Relaxed structures from a DFT study of interstitial F at the coincidence interface of Al3Sc(111) with O-terminated α-quartz SiO2(0001)

They can include metastable forms and reference structures, such as a clean host or a free molecule. Learned potentials proposed many of the starting structures, and made any amorphous part.

A periodic cell (Al81FSc27), relaxed in r2SCAN:
109
Lattice="12.2598 0 0 0 12.2598 0 0 0 12.2598" pbc="T T T"
Sc 0.009 0.014 0.01
Sc 8.171 0.018 0.014
Al 10.217 2.054 0.011
Sc 4.072 4.077 0.009
Sc 8.168 4.096 0.007
Sc 12.253 4.092 0.006
Al 2.031 6.129 0.01
Al 10.215 6.131 0.01
Sc 4.068 8.175 0.014
Sc 12.25 8.176 0.008
Al 6.135 10.21 0.015
Al 6.114 6.108 0.057
Sc 8.185 8.161 0.067
Al 10.24 10.232 0.056
Al 2.041 0.001 2.04
Al 6.125 0 2.045
Al 4.084 2.045 2.041
Al 8.169 2.054 2.05
Al 12.258 2.05 2.047
Al 2.036 4.088 2.046
Al 10.213 4.094 2.05
Al 12.252 6.132 2.05
Al 2.032 8.175 2.049
Al 4.085 10.22 2.045
Al 10.216 0.013 2.05
Al 6.121 4.084 2.051
Al 4.072 6.129 2.05
Al 8.171 6.129 2.062
Al 6.117 8.183 2.066
Al 10.216 8.173 2.061
Al 0.002 10.225 2.051
Al 8.163 10.228 2.067
Sc 4.071 0.015 4.074
Sc 8.169 0.012 4.092
Sc 12.254 0.01 4.087
Al 2.035 2.05 4.085
Al 6.121 2.055 4.081
Al 10.213 2.055 4.088
Sc 0 4.086 4.082
Sc 4.076 4.092 4.088
Sc 8.165 4.091 4.087
Al 2.031 6.132 4.088
Al 6.12 6.131 4.087
Al 10.217 6.128 4.084
Sc 4.073 8.176 4.091
Sc 8.166 8.18 4.102
Sc 12.255 8.178 4.086
Al 2.031 10.225 4.08
Al 6.118 10.227 4.106
Al 10.214 10.226 4.086
Al 2.032 0.015 6.124
Al 10.215 0.014 6.127
Al 6.113 0.06 6.103
Al 4.072 2.054 6.124
Al 8.172 2.066 6.126
Al 12.253 2.055 6.128
Al 2.031 4.094 6.128
Al 6.119 4.091 6.128
Al 10.217 4.089 6.124
Al 4.073 6.132 6.127
Al 8.175 6.114 6.11
Al 12.258 6.129 6.125
Al 2.021 8.173 6.126
Al 6.111 8.185 6.144
Al 10.232 8.169 6.109
Al 4.024 10.232 6.103
Al 8.162 10.234 6.144
Al 12.256 10.226 6.127
Al 6.032 10.315 7.961
Sc 8.247 8.101 8.095
Sc 4.068 0.018 8.17
Sc 12.25 0.013 8.172
Sc 8.184 0.071 8.158
Al 2.032 2.054 8.174
Al 6.116 2.07 8.179
Al 10.216 2.065 8.17
Sc 4.074 4.096 8.172
Sc 8.165 4.105 8.176
Sc 12.255 4.091 8.175
Al 2.02 6.131 8.169
Al 6.111 6.148 8.179
Al 10.232 6.113 8.165
Sc 4.015 8.163 8.158
Sc 12.24 8.18 8.176
Al 2.016 10.229 8.179
Al 10.199 10.234 8.18
F 6.983 9.363 9.366
Al 2.038 0 10.217
Al 6.136 0.017 10.206
Al 10.24 0.059 10.228
Al 4.086 2.048 10.217
Al 0.002 2.055 10.221
Al 8.163 2.071 10.224
Al 2.031 4.083 10.221
Al 6.118 4.11 10.223
Al 10.215 4.09 10.222
Al 4.024 6.107 10.227
Al 8.161 6.149 10.231
Al 12.256 6.131 10.222
Al 2.016 8.183 10.224
Al 10.197 8.185 10.231
Al 4.069 10.208 10.206
Al 12.236 10.227 10.223
Al 6.029 7.963 10.309
Al 8.386 10.316 10.309
Al 2.041 2.045 12.256
Al 6.125 2.049 12.254
Al 2.037 10.221 12.255
Sc 4.09 12.255 12.252

A periodic cell (Al81FSc27), relaxed in r2SCAN:
109
Lattice="12.2598 0 0 0 12.2598 0 0 0 12.2598" pbc="T T T"
Al 6.129 2.048 0.006
Sc 4.1 4.098 0
Al 2.049 6.127 0.006
Al 6.132 0.009 2.043
F 0.798 0.797 2.042
Al 4.052 2.027 2.043
Al 8.173 2.047 2.043
Al 12.003 2.286 2.045
Al 2.028 4.048 2.043
Al 6.129 4.082 2.043
Al 10.161 4.187 2.043
Al 0.01 6.13 2.043
Al 4.083 6.128 2.043
Al 8.158 6.139 2.043
Al 2.049 8.171 2.043
Al 6.14 8.158 2.043
Al 10.216 8.171 2.044
Al 4.187 10.16 2.043
Al 8.172 10.214 2.043
Al 12.247 10.165 2.044
Al 2.291 12.009 2.045
Al 10.166 12.247 2.043
Sc 8.159 0 4.097
Al 6.129 2.048 4.08
Al 10.206 2.043 4.093
Sc 4.1 4.099 4.085
Sc 8.164 4.092 4.096
Sc 12.253 4.108 4.115
Al 2.05 6.127 4.08
Al 6.134 6.133 4.091
Al 10.209 6.139 4.098
Sc 0.003 8.158 4.096
Sc 4.092 8.163 4.096
Sc 8.177 8.175 4.089
Al 2.044 10.207 4.091
Al 6.141 10.208 4.098
Al 10.217 10.217 4.099
Sc 4.11 12.252 4.116
Sc 12.253 12.254 4.125
Al 2.099 2.096 4.212
Al 8.169 2.046 6.135
Al 12.259 2.049 6.141
Al 4.106 2.055 6.148
Al 2.057 4.104 6.148
Al 6.133 4.091 6.134
Al 10.21 4.087 6.135
Al 0 6.135 6.139
Al 4.093 6.131 6.135
Al 8.173 6.134 6.134
Al 2.047 8.168 6.135
Al 6.136 8.172 6.133
Al 10.217 8.177 6.136
Al 0.002 10.215 6.133
Al 4.088 10.21 6.135
Al 8.178 10.215 6.136
Al 2.051 12.257 6.141
Al 6.136 12.258 6.139
Al 10.216 12.259 6.134
Sc 0.003 0.002 8.172
Sc 8.177 0 8.173
Al 2.051 2.05 8.174
Al 6.138 2.047 8.174
Al 10.215 2.046 8.173
Sc 4.099 4.098 8.173
Sc 8.175 4.091 8.173
Sc 12.257 4.093 8.172
Al 2.049 6.137 8.173
Al 6.136 6.134 8.173
Al 10.216 6.135 8.172
Sc 0.002 8.176 8.172
Sc 4.093 8.172 8.173
Sc 8.175 8.174 8.173
Al 2.048 10.213 8.173
Al 6.136 10.214 8.174
Al 10.216 10.215 8.173
Sc 4.094 12.256 8.174
Al 10.215 0 10.213
Al 0 2.049 10.204
Al 8.169 2.047 10.211
Al 4.105 2.055 10.198
Al 2.056 4.104 10.198
Al 6.133 4.091 10.212
Al 10.211 4.086 10.211
Al 0 6.134 10.207
Al 4.093 6.132 10.212
Al 8.175 6.135 10.212
Al 2.047 8.167 10.211
Al 6.135 8.172 10.213
Al 10.218 8.177 10.21
Al 0.002 10.214 10.213
Al 4.089 10.209 10.211
Al 8.178 10.215 10.211
Al 2.05 12.258 10.205
Al 6.136 12.257 10.208
Al 2.098 2.097 12.132
Sc 8.16 0 12.25
Sc 12.252 4.108 12.233
Al 10.21 6.14 12.249
Al 6.141 10.208 12.249
Al 10.219 10.217 12.247
Sc 4.109 12.252 12.231
Sc 12.255 12.254 12.223
Al 10.206 2.043 12.255
Sc 8.164 4.092 12.25
Al 6.133 6.133 12.255
Sc 0.003 8.158 12.251
Sc 4.092 8.163 12.251
Sc 8.178 8.175 12.258
Al 2.046 10.206 12.257

A periodic cell (Al81FSc27), relaxed in r2SCAN:
109
Lattice="12.2598 0 0 0 12.2598 0 0 0 12.2598" pbc="T T T"
Sc 4.079 4.075 -0.001
Al 12.043 2.135 1.942
Al 2.14 12.043 1.943
Al 6.152 0.002 2.027
Al 10.231 0.004 2.02
Al 4.099 2.029 2.046
Al 8.192 2.047 2.029
Al 2.033 4.095 2.046
Al 6.13 4.08 2.034
Al 10.189 4.139 2.023
Al 0.005 6.149 2.027
Al 4.083 6.127 2.035
Al 8.167 6.134 2.03
Al 2.05 8.188 2.029
Al 6.138 8.165 2.031
Al 10.213 8.169 2.03
Al 0.007 10.228 2.021
Al 4.143 10.186 2.024
Al 8.172 10.21 2.03
F 1.187 1.185 2.887
Al 6.153 2.048 4.073
Al 10.23 2.054 4.072
Sc 4.103 4.098 4.082
Sc 8.177 4.092 4.079
Sc 12.245 4.148 4.095
Al 2.052 6.15 4.074
Al 6.137 6.134 4.078
Al 10.212 6.144 4.081
Sc 0.003 8.184 4.076
Sc 4.093 8.175 4.08
Sc 8.173 8.17 4.075
Al 2.058 10.228 4.073
Al 6.148 10.209 4.081
Al 10.196 10.194 4.086
Sc 4.152 12.241 4.095
Sc 8.188 12.258 4.076
Sc 12.182 12.179 4.157
Al 2.139 2.132 4.291
Al 2.058 0.004 6.107
Al 8.174 2.046 6.125
Al 0.007 2.053 6.107
Al 4.144 2.052 6.15
Al 2.056 4.139 6.149
Al 6.137 4.094 6.127
Al 10.214 4.093 6.124
Al 4.097 6.134 6.128
Al 8.176 6.134 6.123
Al 12.256 6.144 6.125
Al 2.049 8.169 6.124
Al 6.137 8.174 6.122
Al 10.211 8.168 6.127
Al 4.096 10.211 6.125
Al 8.17 10.208 6.127
Al 12.252 10.193 6.141
Al 10.196 12.248 6.142
Al 6.148 12.251 6.126
Al 2.05 2.047 8.146
Sc 0.003 12.258 8.149
Al 6.138 2.045 8.172
Al 10.214 2.046 8.165
Sc -0.001 4.092 8.159
Sc 4.098 4.095 8.178
Sc 8.175 4.09 8.163
Al 2.049 6.134 8.171
Al 6.134 6.13 8.168
Al 10.214 6.134 8.162
Sc 0.003 8.17 8.164
Sc 4.093 8.172 8.163
Sc 8.168 8.165 8.171
Al 2.049 10.21 8.165
Al 6.137 10.211 8.163
Al 10.211 10.207 8.166
Sc 4.096 12.255 8.161
Sc 8.174 12.258 8.165
Al 2.05 0.003 10.185
Al 0.006 2.048 10.184
Al 4.084 2.041 10.206
Al 8.168 2.045 10.2
Al 2.044 4.08 10.207
Al 6.128 4.082 10.21
Al 10.212 4.093 10.201
Al 0.001 6.133 10.202
Al 4.084 6.125 10.21
Al 8.171 6.13 10.205
Al 2.048 8.163 10.201
Al 6.132 8.168 10.206
Al 10.215 8.172 10.202
Al 4.097 10.208 10.201
Al 8.175 10.212 10.202
Al 12.258 10.209 10.191
Al 6.137 12.255 10.203
Al 10.213 12.254 10.19
Al 2.033 2.029 12.236
Al 10.188 2.053 12.196
Sc 8.159 4.094 12.241
Sc 12.256 4.097 12.237
Al 10.211 6.134 12.241
Sc 0.001 8.175 12.245
Sc 4.096 8.157 12.242
Sc 8.175 8.171 12.245
Al 2.056 10.186 12.197
Al 6.137 10.208 12.242
Al 10.214 10.21 12.242
Sc 12.245 12.241 12.185
Sc 4.1 12.254 12.236
Sc 8.178 12.256 12.244
Al 6.132 2.04 12.256
Al 2.044 6.127 12.255
Al 6.128 6.125 12.255

A periodic cell (Al60FO48Sc20Si20), relaxed in r2SCAN with the first 24 atoms held:
149
Lattice="8.6688 5.0049 0 -8.6688 5.0049 0 -0.9895 0.6145 26.0755" pbc="T T T"
Si -1.861 3.516 21.544
Si -6.321 6.066 21.567
Si 2.376 6.011 21.687
Si -1.43 8.113 21.749
O 2.099 2.583 21.96
O -2.145 4.993 22.058
O 1.904 7.372 22.425
O -1.345 9.436 22.685
O -1.459 2.54 22.798
O 2.559 5.065 23.048
O -6.461 5.19 22.994
O -0.917 7.055 22.97
Al 2.22 3.282 23.623
Al -2.137 5.674 23.707
Al 2.312 8.431 23.849
Sc 6.624 5.895 24.072
Al -0.446 3.307 24.202
Sc 0.767 5.935 24.161
Al -0.732 8.459 24.285
Al -3.807 3.241 24.42
Al 3.835 5.717 24.376
Sc -4.898 5.806 24.434
Al -7.719 5.936 24.428
Al -3.647 8.241 24.405
Sc -1.072 3.609 0.386
Al 3.326 6.039 0.421
Sc 1.822 8.496 0.44
Al 0.349 1.076 0.505
Al 1.844 3.604 0.493
Al 0.369 6.052 0.494
Al -1.107 8.582 0.474
Sc 4.682 3.515 0.648
Al -3.958 3.556 0.635
Al -5.409 6.025 0.576
Al 6.186 6.033 0.569
Al -2.529 6.082 0.613
Al -1.059 1.896 2.85
Sc 1.825 1.891 2.871
Al -5.422 4.372 2.893
Al -2.499 4.367 2.887
Al 0.366 4.388 2.852
Al 3.241 4.396 2.892
Al 6.156 4.391 2.924
Al -3.957 6.873 2.929
Sc -1.063 6.908 2.871
Al 1.818 6.882 2.862
Sc 4.7 6.867 2.9
Al 0.38 9.401 2.862
Al -2.503 2.723 5.231
Al 0.381 2.727 5.222
Al 3.268 2.725 5.248
Al -6.848 5.221 5.235
Sc -3.956 5.21 5.248
Al -1.065 5.23 5.23
Sc 1.823 5.233 5.249
Sc 7.607 5.231 5.236
Al 0.388 7.731 5.223
Al 4.711 5.224 5.269
Al -2.512 7.722 5.255
Al 3.268 7.717 5.257
Al 0.351 1.027 7.599
Al -3.959 3.542 7.613
Sc -1.056 3.554 7.556
Al 1.813 3.58 7.601
Sc 4.688 3.552 7.641
Al -5.398 6.037 7.576
Al -2.545 6.029 7.604
Al 0.373 6.053 7.605
Al 6.148 6.053 7.6
Al -1.063 8.545 7.566
Sc 1.825 8.539 7.611
Al 3.265 6.053 7.651
Sc 1.831 1.937 9.864
Al -2.47 4.346 9.928
Al 6.285 4.423 9.881
Sc -1.072 6.866 9.918
Al -1.057 1.887 9.967
Al -5.415 4.386 9.97
Al 0.375 4.407 10.036
Al -3.955 6.808 9.969
Sc 4.704 6.895 9.984
Al 0.377 9.39 9.969
Al 3.261 4.418 10.203
Al 1.778 6.829 10.206
Al -7.07 5.475 12.101
Al -2.54 7.606 12.136
Al 5.184 4.959 12.224
Al 2.219 3.041 12.446
Sc -3.889 4.715 12.448
Al 2.436 8.062 12.469
Al -0.074 6.789 12.64
Sc -1.002 2.123 12.842
F -2.227 3.726 13.1
O 0.657 3.421 13.287
O -3.389 6.502 13.339
O -8.519 5.439 13.386
O -4.761 2.968 13.505
O 5.808 6.137 13.507
O 1.023 7.977 13.703
O 3.225 3.098 13.893
O -0.402 5.703 13.964
Si 4.702 6.909 14.446
Si 0.21 4.366 14.547
Si -4.346 7.133 14.503
Si 0.365 9.268 14.505
O 3.684 5.794 15.015
O -1.01 8.713 15.121
O -4.995 5.79 15.156
O -0.798 3.291 15.278
O 1.349 4.718 15.621
O -3.448 7.867 15.616
O -3.283 2.662 15.69
O -7.411 4.898 15.694
Si 2.65 5.438 16.211
Si -6.046 5.49 16.342
Si -2.074 8.346 16.281
Si -1.944 3.185 16.421
O 2.26 6.842 16.928
O -2.199 4.641 17.047
O 6.283 4.696 17.096
O -6.255 6.842 17.205
O -5.439 4.325 17.267
O 3.271 4.399 17.282
O -1.51 7.193 17.264
O -1.479 2.123 17.547
Si 2.822 7.942 17.97
Si 2.818 3.104 18.146
Si -1.687 5.795 18.059
Si 6.984 5.654 18.185
O 4.158 7.358 18.649
O -0.261 10.005 18.567
O -0.251 5.381 18.661
O 1.518 3.475 19.016
O -4.613 7.758 19.122
O 1.694 8.249 19.078
O -2.781 5.911 19.238
O 6.032 5.739 19.497
Si 0.585 9.233 19.707
Si 0.451 4.417 19.759
Si 4.858 6.752 19.965
Si -3.769 6.815 20.137
O -0.654 3.482 20.456
O -0.389 8.249 20.538
O -7.394 5.389 20.579
O -3.195 2.922 20.85
O 1.163 5.391 20.842
O 3.738 5.983 20.844
O -4.818 5.884 20.958
O -2.877 7.739 21.142

A periodic cell (Al60FO48Sc20Si20), relaxed in r2SCAN with the first 24 atoms held:
149
Lattice="8.6688 5.0049 0 -8.6688 5.0049 0 -0.9895 0.6145 26.0755" pbc="T T T"
Si -1.861 3.516 21.544
Si -6.321 6.066 21.567
Si 2.376 6.011 21.687
Si -1.43 8.113 21.749
O 2.099 2.583 21.96
O -2.145 4.993 22.058
O 1.904 7.372 22.425
O -1.345 9.436 22.685
O -1.459 2.54 22.798
O 2.559 5.065 23.048
O -6.461 5.19 22.994
O -0.917 7.055 22.97
Al 2.22 3.282 23.623
Al -2.137 5.674 23.707
Al 2.312 8.431 23.849
Sc 6.624 5.895 24.072
Al -0.446 3.307 24.202
Sc 0.767 5.935 24.161
Al -0.732 8.459 24.285
Al -3.807 3.241 24.42
Al 3.835 5.717 24.376
Sc -4.898 5.806 24.434
Al -7.719 5.936 24.428
Al -3.647 8.241 24.405
Sc -1.103 3.589 0.394
Al 3.295 6.021 0.422
Sc 1.788 8.479 0.442
Al 0.316 1.056 0.505
Al 1.807 3.587 0.498
Al 0.332 6.036 0.491
Al -1.14 8.565 0.475
Al -3.994 3.53 0.626
Sc 4.642 3.492 0.637
Al -5.438 6 0.584
Al 6.15 6.017 0.571
Al -2.564 6.063 0.62
Al -1.123 1.863 2.86
Sc 1.759 1.859 2.874
Al -5.481 4.339 2.891
Al -2.561 4.334 2.893
Al 0.304 4.356 2.854
Al 3.181 4.364 2.886
Al 6.096 4.36 2.92
Al -4.018 6.842 2.926
Sc 4.639 6.838 2.899
Sc -1.122 6.874 2.875
Al 1.756 6.851 2.863
Al 0.316 9.37 2.865
Al -2.595 2.678 5.246
Al 0.282 2.683 5.241
Al 3.171 2.675 5.244
Al -6.938 5.175 5.239
Sc -4.045 5.171 5.247
Al -1.154 5.176 5.242
Sc 1.731 5.179 5.241
Sc 7.517 5.186 5.244
Al -2.595 7.673 5.247
Al 0.304 7.684 5.226
Al 4.624 5.183 5.254
Al 3.186 7.669 5.259
Al 0.238 0.975 7.623
Al -4.068 3.505 7.607
Sc -1.189 3.494 7.618
Al 1.7 3.526 7.625
Sc 4.576 3.482 7.588
Al -5.521 5.987 7.577
Al -2.648 5.974 7.609
Al 0.269 5.986 7.601
Al 3.16 5.988 7.61
Al 6.034 5.996 7.599
Al -1.171 8.493 7.559
Sc 1.719 8.477 7.618
Al 6.08 4.318 9.826
Sc 1.71 1.866 9.897
Al -5.54 4.319 9.949
Sc -1.175 6.827 9.903
Al -4.07 6.812 9.976
Sc 4.542 6.852 9.953
Al 0.245 9.343 9.984
Al -1.208 1.801 10.073
Al -2.584 4.295 10.083
Al 0.247 4.331 10.062
Al 3.151 4.335 10.096
Al 1.669 6.754 10.151
Al -7.02 5.323 12.092
Al 5.365 5.607 12.149
Al -2.457 7.505 12.118
Al 2.329 2.946 12.415
Sc -4.196 4.916 12.427
Al 2.627 7.852 12.428
Al 0.044 6.74 12.487
Sc -0.687 2.028 12.932
F 5.88 4.064 12.968
O 0.828 3.371 13.361
O -8.431 5.278 13.405
O -3.282 6.527 13.393
O -4.68 3.174 13.64
O 6.024 6.496 13.644
O 1.161 7.851 13.677
O 3.384 3.167 13.815
O -0.373 5.631 13.784
Si 0.294 4.402 14.507
Si 4.787 7.089 14.548
Si -4.254 7.198 14.527
Si 0.5 9.108 14.52
O 3.804 5.891 15.031
O -0.872 8.555 15.146
O -0.821 3.366 15.169
O -4.958 5.869 15.158
O 1.391 4.842 15.586
O -7.31 4.822 15.69
O -3.379 7.91 15.669
O -3.282 2.816 15.845
Si 2.719 5.526 16.19
Si -6.002 5.532 16.341
Si -1.993 8.407 16.301
Si -1.868 3.303 16.433
O 2.317 6.936 16.887
O -2.046 4.791 16.993
O 6.408 4.853 16.957
O -6.276 6.908 17.154
O -5.382 4.426 17.329
O 3.284 4.453 17.264
O -1.495 7.345 17.414
O -1.365 2.246 17.55
Si 2.845 8.018 17.97
Si 2.821 3.149 18.121
Si 7.039 5.755 18.14
Si -1.642 5.892 18.106
O -0.243 10.064 18.565
O -0.221 5.458 18.715
O 4.157 7.413 18.661
O 1.523 3.519 18.994
O 1.677 8.28 19.045
O -4.613 7.768 19.091
O -2.79 5.906 19.236
O 6.029 5.784 19.41
Si 0.575 9.255 19.701
Si 0.453 4.432 19.772
Si 4.853 6.763 19.952
Si -3.776 6.827 20.124
O -0.665 3.486 20.436
O -0.399 8.266 20.524
O -7.399 5.395 20.586
O 3.727 5.977 20.814
O -3.194 2.906 20.865
O 1.153 5.377 20.878
O -4.825 5.894 20.939
O -2.877 7.746 21.126

A periodic cell (Al60FO48Sc20Si20), relaxed in r2SCAN with the first 24 atoms held:
149
Lattice="8.6688 5.0049 0 -8.6688 5.0049 0 -0.9895 0.6145 26.0755" pbc="T T T"
Si -1.861 3.516 21.544
Si -6.321 6.066 21.567
Si 2.376 6.011 21.687
Si -1.43 8.113 21.749
O 2.099 2.583 21.96
O -2.145 4.993 22.058
O 1.904 7.372 22.425
O -1.345 9.436 22.685
O -1.459 2.54 22.798
O 2.559 5.065 23.048
O -6.461 5.19 22.994
O -0.917 7.055 22.97
Al 2.22 3.282 23.623
Al -2.137 5.674 23.707
Al 2.312 8.431 23.849
Sc 6.624 5.895 24.072
Al -0.446 3.307 24.202
Sc 0.767 5.935 24.161
Al -0.732 8.459 24.285
Al -3.807 3.241 24.42
Al 3.835 5.717 24.376
Sc -4.898 5.806 24.434
Al -7.719 5.936 24.428
Al -3.647 8.241 24.405
Sc -1.063 3.606 0.391
Al 3.333 6.038 0.425
Sc 1.832 8.497 0.438
Al 0.358 1.076 0.508
Al 1.855 3.602 0.491
Al 0.38 6.051 0.497
Al -1.098 8.58 0.475
Al -3.948 3.558 0.639
Al -5.401 6.027 0.578
Al 6.195 6.033 0.57
Al -2.52 6.081 0.614
Sc 4.693 3.514 0.65
Al -1.044 1.9 2.855
Sc 1.839 1.896 2.876
Al -5.4 4.376 2.895
Al -2.483 4.368 2.896
Al 0.381 4.389 2.856
Al 3.257 4.397 2.891
Al 6.175 4.391 2.925
Al -3.939 6.873 2.936
Sc -1.046 6.907 2.874
Al 1.837 6.884 2.861
Sc 4.72 6.867 2.904
Al 0.396 9.404 2.859
Al -2.475 2.727 5.245
Al 0.399 2.733 5.242
Al -6.823 5.23 5.223
Al -1.041 5.227 5.238
Sc 1.846 5.233 5.246
Sc 7.63 5.236 5.235
Al 0.408 7.732 5.216
Al 3.291 2.727 5.255
Sc -3.927 5.212 5.265
Al 4.738 5.217 5.266
Al -2.486 7.721 5.264
Al 3.303 7.716 5.253
Sc 1.859 8.567 7.55
Al 0.379 1.045 7.596
Al -3.92 3.556 7.641
Sc -1.044 3.574 7.609
Al 1.838 3.588 7.618
Sc 4.721 3.555 7.646
Al -2.504 6.041 7.632
Al -5.368 6.051 7.584
Al 0.402 6.064 7.603
Al 3.298 6.062 7.638
Al 6.179 6.059 7.608
Al -1.03 8.558 7.569
Al -1.007 1.861 9.941
Sc 1.877 1.912 9.893
Al -5.413 4.346 9.92
Al 6.335 4.412 9.89
Al 0.416 9.362 9.934
Al 0.434 4.426 10.045
Al -3.916 6.79 9.961
Sc -1.019 6.861 9.956
Al 1.846 6.885 9.957
Sc 4.77 6.891 9.994
Al -2.387 4.305 10.242
Al 3.309 4.426 10.208
Al -7.107 5.393 12.098
Al 5.232 4.976 12.223
Al -2.534 7.577 12.16
Al 2.185 3.05 12.444
Sc -4.284 4.829 12.483
Al 2.32 7.861 12.54
Sc -0.958 2.095 12.787
F 1.744 6.1 12.82
Al -0.082 6.656 12.788
O 0.604 3.456 13.266
O -8.561 5.46 13.384
O -3.445 6.513 13.352
O -4.831 2.984 13.539
O 5.802 6.254 13.488
O 0.875 8.021 13.763
O 3.16 3.117 13.913
O -0.651 5.622 14.079
Si 4.648 6.911 14.456
Si -4.405 7.15 14.51
Si 0.26 9.313 14.538
Si 0.13 4.333 14.564
O 3.669 5.759 15.016
O -5.075 5.78 15.109
O -0.914 3.2 15.169
O -1.137 8.82 15.152
O 1.275 4.703 15.624
O -3.368 2.675 15.711
O -7.498 4.935 15.719
O -3.521 7.837 15.662
Si 2.607 5.408 16.194
Si -6.097 5.477 16.326
Si -2.147 8.336 16.316
Si -1.989 3.137 16.403
O 2.238 6.812 16.922
O -2.154 4.598 17.036
O -5.471 4.293 17.213
O 6.194 4.634 17.202
O -6.265 6.817 17.213
O -1.516 7.161 17.229
O 3.227 4.368 17.259
O -1.494 2.062 17.495
Si -1.683 5.774 18.046
Si 2.809 7.922 17.951
Si 2.804 3.084 18.147
Si 6.963 5.626 18.209
O 4.154 7.358 18.637
O -0.273 9.989 18.568
O -0.249 5.384 18.667
O 1.506 3.458 19.019
O -4.617 7.754 19.114
O 1.692 8.245 19.066
O -2.796 5.896 19.208
O 6.047 5.776 19.536
Si 0.587 9.227 19.707
Si 0.449 4.412 19.762
Si 4.85 6.775 19.969
Si -3.768 6.806 20.125
O -0.663 3.477 20.447
O -0.379 8.244 20.544
O -7.388 5.388 20.57
O 1.165 5.384 20.843
O 3.733 5.992 20.837
O -3.212 2.95 20.852
O -4.818 5.884 20.952
O -2.867 7.731 21.119

A periodic cell (Al60FO48Sc20Si20), relaxed in r2SCAN with the first 24 atoms held:
149
Lattice="8.6688 5.0049 0 -8.6688 5.0049 0 -0.9895 0.6145 26.0755" pbc="T T T"
Si -1.861 3.516 21.544
Si -6.321 6.066 21.567
Si 2.376 6.011 21.687
Si -1.43 8.113 21.749
O 2.099 2.583 21.96
O -2.145 4.993 22.058
O 1.904 7.372 22.425
O -1.345 9.436 22.685
O -1.459 2.54 22.798
O 2.559 5.065 23.048
O -6.461 5.19 22.994
O -0.917 7.055 22.97
Al 2.22 3.282 23.623
Al -2.137 5.674 23.707
Al 2.312 8.431 23.849
Sc 6.624 5.895 24.072
Al -0.446 3.307 24.202
Sc 0.767 5.935 24.161
Al -0.732 8.459 24.285
Al -3.807 3.241 24.42
Al 3.835 5.717 24.376
Sc -4.898 5.806 24.434
Al -7.719 5.936 24.428
Al -3.647 8.241 24.405
Sc -1.107 3.567 0.402
Al 3.29 5.999 0.428
Sc 1.784 8.458 0.443
Al 0.31 1.035 0.509
Al 1.802 3.564 0.502
Al 0.327 6.015 0.492
Al -1.144 8.544 0.479
Al -3.999 3.508 0.628
Sc 4.636 3.47 0.638
Al -5.441 5.975 0.59
Al -2.567 6.043 0.623
Al 6.145 5.998 0.574
Al -1.129 1.826 2.868
Sc 1.751 1.82 2.877
Al -5.49 4.301 2.897
Al -2.567 4.296 2.9
Al 0.296 4.317 2.861
Al 3.173 4.327 2.891
Al 6.09 4.321 2.923
Al -4.024 6.801 2.928
Sc -1.127 6.835 2.88
Al 1.75 6.815 2.871
Sc 4.633 6.802 2.908
Al 0.31 9.332 2.871
Al 0.268 2.628 5.241
Al 3.158 2.616 5.243
Al -6.947 5.119 5.247
Sc 1.723 5.127 5.247
Sc 7.507 5.131 5.249
Al -2.6 7.615 5.248
Al 0.296 7.631 5.237
Al -2.603 2.623 5.263
Sc -4.054 5.109 5.255
Al -1.163 5.119 5.253
Al 4.615 5.131 5.261
Al 3.173 7.619 5.271
Al 0.223 0.893 7.634
Al -4.077 3.426 7.649
Sc -1.194 3.412 7.638
Sc 4.566 3.402 7.564
Al 1.685 3.454 7.614
Al -5.523 5.907 7.581
Al -2.658 5.897 7.609
Al 0.259 5.915 7.613
Al 3.158 5.93 7.629
Al 6.019 5.921 7.623
Al -1.185 8.421 7.571
Sc 1.7 8.409 7.643
Al 6.034 4.21 9.834
Sc 1.699 1.801 9.88
Sc -1.194 6.721 9.903
Al -5.533 4.245 9.979
Al 3.101 4.246 9.965
Al -4.063 6.739 9.97
Al 0.232 9.252 10.03
Al -1.227 1.668 10.136
Al -2.593 4.189 10.114
Al 0.223 4.253 10.086
Sc 4.544 6.747 10.059
Al 1.643 6.702 10.248
Al -7.03 5.392 12.126
F 4.251 5.973 12.136
Al -2.444 7.705 12.146
Al 5.84 5.231 12.316
Al 2.333 3.024 12.359
Sc -4.168 4.948 12.434
Al 2.525 7.973 12.486
Al -0.005 6.822 12.552
Sc -0.648 2.142 12.948
O 0.858 3.518 13.314
O -3.289 6.593 13.353
O -4.63 3.119 13.526
O -8.389 5.399 13.472
O 6.155 6.432 13.706
O 1.13 7.941 13.748
O 3.396 3.238 13.757
O -0.399 5.723 13.866
Si 0.321 4.482 14.515
Si 4.842 7.061 14.476
Si -4.263 7.256 14.483
Si 0.481 9.211 14.577
O 3.851 5.901 15.026
O -4.985 5.927 15.113
O -0.767 3.395 15.154
O -0.9 8.672 15.184
O 1.433 4.887 15.589
O -3.401 7.955 15.645
O -3.262 2.879 15.747
O -7.315 4.882 15.759
Si 2.761 5.575 16.188
Si -5.979 5.592 16.344
Si -2.029 8.447 16.312
Si -1.859 3.325 16.387
O 2.362 7.001 16.854
O -2.033 4.804 16.973
O 6.339 4.865 17.006
O -6.236 6.971 17.151
O -5.337 4.487 17.323
O 3.302 4.519 17.293
O -1.519 7.36 17.395
O -1.388 2.257 17.509
Si 2.864 8.078 17.952
Si 2.834 3.206 18.132
Si 7.017 5.785 18.144
Si -1.655 5.908 18.091
O -0.265 10.094 18.568
O -0.24 5.489 18.726
O 4.16 7.466 18.669
O 1.516 3.555 18.985
O 1.671 8.328 19.004
O -4.616 7.813 19.116
O -2.814 5.92 19.212
O 6.03 5.833 19.43
Si 0.563 9.276 19.69
Si 0.439 4.453 19.77
Si 4.84 6.796 19.958
Si -3.783 6.84 20.12
O -0.676 3.492 20.424
O -0.399 8.276 20.521
O -7.406 5.403 20.587
O 3.714 5.988 20.799
O -3.216 2.924 20.893
O 1.141 5.381 20.89
O -4.829 5.899 20.931
O -2.875 7.741 21.13
